Relaxed structures from a DFT study of these cases:
- Pb (Fm-3m)
- pseudomorphic Pb on Zr(0001)

They can include metastable forms and reference structures, such as a clean host or a free molecule. Learned potentials proposed many of the starting structures, and made any amorphous part.

Whole layers (PbZr8, net moment 1.1 μB), relaxed in r2SCAN+rVV10 with the first 2 atoms held:
9
Lattice="3.2337 0 0 1.6168 2.8005 0 0 0 40" pbc="T T F"
Zr 0 0 2
Zr 3.234 1.867 4.569
Zr 3.233 0.001 7.168
Zr 3.233 1.868 9.745
Zr 3.233 0.001 12.298
Zr 3.232 1.869 14.882
Zr 3.232 0.002 17.462
Zr 3.232 1.87 19.974
Pb 3.232 0.003 22.705

Whole layers (PbZr8, net moment 1 μB), relaxed in r2SCAN+rVV10 with the first 2 atoms held:
9
Lattice="3.2337 0 0 1.6168 2.8005 0 0 0 40" pbc="T T F"
Zr 0 0 2
Zr 3.234 1.867 4.569
Zr 1.618 2.8 7.168
Zr 3.235 1.865 9.747
Zr 1.619 2.799 12.299
Zr 3.236 1.865 14.88
Zr 1.62 2.798 17.465
Zr 3.237 1.864 19.969
Pb 1.621 0.93 22.706

Whole layers (PbZr8), relaxed in PBEsol with the first 2 atoms held:
9
Lattice="3.1849 0 0 1.5924 2.7582 0 0 0 39.3964" pbc="T T F"
Zr 0 0 1.97
Zr 3.185 1.839 4.5
Zr 0 0 7.084
Zr 3.185 1.839 9.661
Zr 3.184 0 12.197
Zr 3.184 1.839 14.778
Zr 3.184 0 17.334
Zr 3.184 1.839 19.844
Pb 1.592 0.919 22.578

Whole layers (PbZr8), relaxed in rev-vdW-DF2 with the first 2 atoms held:
9
Lattice="3.2066 0 0 1.6033 2.777 0 0 0 39.6648" pbc="T T F"
Zr 0 0 1.983
Zr 3.207 1.851 4.531
Zr 0 0 7.13
Zr 3.207 1.851 9.722
Zr 0 0 12.273
Zr 3.206 1.851 14.868
Zr 3.206 0 17.441
Zr 3.206 1.851 19.963
Pb 1.603 0.926 22.729

Whole layers (PbZr8, net moment 0.3 μB), relaxed in RPBE with the first 2 atoms held:
9
Lattice="3.2599 0 0 1.63 2.8232 0 0 0 40.324" pbc="T T F"
Zr 0 0 2.016
Zr 3.26 1.882 4.606
Zr 0 0 7.237
Zr 3.26 1.882 9.854
Zr 0 0 12.44
Zr 3.26 1.882 15.058
Zr 0 0 17.675
Zr 3.26 1.882 20.211
Pb 1.63 0.941 23.022

Whole layers (Pb2Zr8), relaxed in PBEsol with the first 2 atoms held:
10
Lattice="3.1849 0 0 1.5924 2.7582 0 0 0 39.3964" pbc="T T F"
Zr 0 0 1.97
Zr 3.185 1.839 4.5
Zr 0 0 7.082
Zr 3.185 1.839 9.658
Zr 3.184 0.001 12.199
Zr 3.185 1.839 14.766
Zr 3.184 0.001 17.326
Zr 3.185 1.84 19.848
Pb 1.592 0.92 22.452
Pb 1.582 0.921 25.58

Whole layers (Pb2Zr8), relaxed in rev-vdW-DF2 with the first 2 atoms held:
10
Lattice="3.2066 0 0 1.6033 2.777 0 0 0 39.6648" pbc="T T F"
Zr 0 0 1.983
Zr 3.207 1.851 4.531
Zr 3.201 0.001 7.127
Zr 3.195 1.853 9.721
Zr 3.191 0.003 12.275
Zr 3.186 1.855 14.856
Zr 3.183 0.004 17.433
Zr 3.18 1.856 19.963
Pb 1.574 0.93 22.614
Pb 1.57 0.931 25.827

Whole layers (Pb2Zr8, net moment 0.3 μB), relaxed in RPBE with the first 2 atoms held:
10
Lattice="3.2599 0 0 1.63 2.8232 0 0 0 40.324" pbc="T T F"
Zr 0 0 2.016
Zr 3.26 1.882 4.606
Zr 0 0 7.237
Zr 3.26 1.882 9.852
Zr 0 0 12.442
Zr 3.26 1.882 15.05
Zr 0 0 17.664
Zr 3.26 1.882 20.216
Pb 1.632 0.941 22.9
Pb 1.631 0.941 26.161

Whole layers (Pb2Zr8, net moment 1 μB), relaxed in r2SCAN+rVV10 with the first 2 atoms held:
10
Lattice="3.2337 0 0 1.6168 2.8005 0 0 0 40" pbc="T T F"
Zr 0 0 2
Zr 3.234 1.867 4.569
Zr 3.231 0.003 7.17
Zr 3.228 1.873 9.745
Zr 3.227 0.008 12.3
Zr 3.225 1.878 14.882
Zr 3.223 0.013 17.453
Zr 3.222 1.883 19.99
Pb 1.605 0.952 22.558
Pb 1.605 0.952 25.629

Whole layers (Pb3Zr8, net moment 1.1 μB), relaxed in r2SCAN+rVV10 with the first 2 atoms held:
11
Lattice="3.2337 0 0 1.6168 2.8005 0 0 0 40" pbc="T T F"
Zr 0 0 2
Zr 3.234 1.867 4.569
Zr 1.618 2.797 7.168
Zr 3.236 1.86 9.747
Zr 1.62 2.791 12.298
Zr 3.239 1.855 14.882
Zr 1.62 2.784 17.471
Zr 3.237 1.849 19.979
Pb 1.612 0.913 22.608
Pb 1.948 1.089 25.798
Pb 1.175 0.671 28.919

Whole layers (Pb3Zr8), relaxed in PBEsol with the first 2 atoms held:
11
Lattice="3.1849 0 0 1.5924 2.7582 0 0 0 39.3964" pbc="T T F"
Zr 0 0 1.97
Zr 3.185 1.839 4.5
Zr 3.184 0 7.085
Zr 3.182 1.839 9.661
Zr 3.182 0 12.197
Zr 3.18 1.838 14.777
Zr 4.771 2.757 17.338
Zr 3.179 1.837 19.846
Pb 1.585 0.918 22.503
Pb 1.613 0.927 25.766
Pb 0.049 0.017 28.755

Whole layers (Pb3Zr8), relaxed in rev-vdW-DF2 with the first 2 atoms held:
11
Lattice="3.2066 0 0 1.6033 2.777 0 0 0 39.6648" pbc="T T F"
Zr 0 0 1.983
Zr 3.207 1.851 4.531
Zr 0.003 0.001 7.13
Zr 3.214 1.853 9.722
Zr 0.009 0.002 12.272
Zr 3.22 1.855 14.867
Zr 0.011 0.002 17.445
Zr 3.224 1.856 19.964
Pb 1.624 0.931 22.652
Pb 1.716 0.983 25.958
Pb 0.232 0.121 29

Whole layers (Pb3Zr8, net moment 0.3 μB), relaxed in RPBE with the first 2 atoms held:
11
Lattice="3.2599 0 0 1.63 2.8232 0 0 0 40.324" pbc="T T F"
Zr 0 0 2.016
Zr 3.26 1.882 4.606
Zr 0.002 0 7.237
Zr 3.264 1.882 9.854
Zr 0.006 0 12.439
Zr 3.268 1.883 15.058
Zr 0.009 0.001 17.679
Zr 3.272 1.884 20.216
Pb 1.644 0.944 22.951
Pb 1.681 0.963 26.365
Pb 0.087 0.041 29.448

Whole layers (Pb3Zr8, net moment 1.1 μB), relaxed in r2SCAN+rVV10 with the first 2 atoms held:
11
Lattice="3.2337 0 0 1.6168 2.8005 0 0 0 40" pbc="T T F"
Zr 0 0 2
Zr 3.234 1.867 4.569
Zr 3.234 0.007 7.167
Zr 3.234 1.88 9.745
Zr 3.234 0.017 12.296
Zr 3.233 1.889 14.878
Zr 3.234 0.023 17.467
Zr 3.233 1.894 19.973
Pb 1.614 0.966 22.618
Pb 1.574 1.021 25.878
Pb 3.116 0.229 28.882

Whole layers (Pb3Zr8, net moment 1.1 μB), relaxed in r2SCAN+rVV10 with the first 2 atoms held:
11
Lattice="3.2337 0 0 1.6168 2.8005 0 0 0 40" pbc="T T F"
Zr 0 0 2
Zr 3.234 1.867 4.569
Zr 0.003 0.004 7.167
Zr 3.24 1.874 9.746
Zr 0.008 0.009 12.297
Zr 3.247 1.88 14.881
Zr 0.013 0.014 17.47
Zr 3.248 1.883 19.978
Pb 1.625 0.948 22.605
Pb 1.95 1.133 25.793
Pb 1.228 0.725 28.922

Whole layers (Pb3Zr8, net moment 1.1 μB), relaxed in r2SCAN+rVV10 with the first 2 atoms held:
11
Lattice="3.2337 0 0 1.6168 2.8005 0 0 0 40" pbc="T T F"
Zr 0 0 2
Zr 3.234 1.867 4.569
Zr 1.618 2.8 7.169
Zr 3.235 1.867 9.749
Zr 1.618 2.8 12.301
Zr 3.237 1.869 14.886
Zr 0.002 0.002 17.476
Zr 3.241 1.867 19.985
Pb 1.63 0.919 22.613
Pb 1.887 1.193 25.801
Pb 1.211 0.649 28.924

Whole layers (PbZr8, net moment 2.1 μB), relaxed in r2SCAN+rVV10 with the first 2 atoms held:
9
Lattice="3.2337 0 0 1.6168 2.8005 0 0 0 40" pbc="T T F"
Zr 0 0 2
Zr 3.234 1.867 4.569
Zr 3.234 0.004 7.176
Zr 3.235 1.874 9.736
Zr 3.235 0.01 12.306
Zr 3.235 1.879 14.891
Zr 3.235 0.013 17.412
Pb 3.235 1.881 19.994
Zr 3.235 0.014 22.521

Whole layers (PbZr8, net moment 2.4 μB), relaxed in r2SCAN+rVV10 with the first 2 atoms held:
9
Lattice="3.2337 0 0 1.6168 2.8005 0 0 0 40" pbc="T T F"
Zr 0 0 2
Zr 3.234 1.867 4.569
Zr 0 0 7.176
Zr 3.234 1.867 9.735
Zr 1.617 2.8 12.312
Zr 3.234 1.867 14.889
Zr 1.617 2.8 17.418
Pb 3.234 1.866 20.029
Zr 1.617 0.933 22.579

Whole layers (PbZr8, net moment 0.8 μB), relaxed in PBEsol with the first 2 atoms held:
9
Lattice="3.1849 0 0 1.5924 2.7582 0 0 0 39.3964" pbc="T T F"
Zr 0 0 1.97
Zr 3.185 1.839 4.5
Zr 3.185 0 7.085
Zr 3.185 1.84 9.646
Zr 3.184 0.002 12.207
Zr 3.184 1.841 14.765
Zr 3.185 0.002 17.284
Pb 3.184 1.841 19.864
Zr 3.184 0.002 22.379

Whole layers (PbZr8, net moment 0.8 μB), relaxed in rev-vdW-DF2 with the first 2 atoms held:
9
Lattice="3.2066 0 0 1.6033 2.777 0 0 0 39.6648" pbc="T T F"
Zr 0 0 1.983
Zr 3.207 1.851 4.531
Zr 0 0 7.13
Zr 3.206 1.852 9.707
Zr 3.206 0.001 12.283
Zr 3.206 1.852 14.858
Zr 3.206 0.001 17.388
Pb 3.206 1.852 19.997
Zr 3.206 0.001 22.542

Whole layers (PbZr8, net moment 1.1 μB), relaxed in RPBE with the first 2 atoms held:
9
Lattice="3.2599 0 0 1.63 2.8232 0 0 0 40.324" pbc="T T F"
Zr 0 0 2.016
Zr 3.26 1.882 4.606
Zr 1.63 2.823 7.242
Zr 3.26 1.881 9.842
Zr 1.63 2.822 12.447
Zr 3.26 1.881 15.063
Zr 1.631 2.822 17.612
Pb 3.261 1.88 20.261
Zr 1.631 2.821 22.839
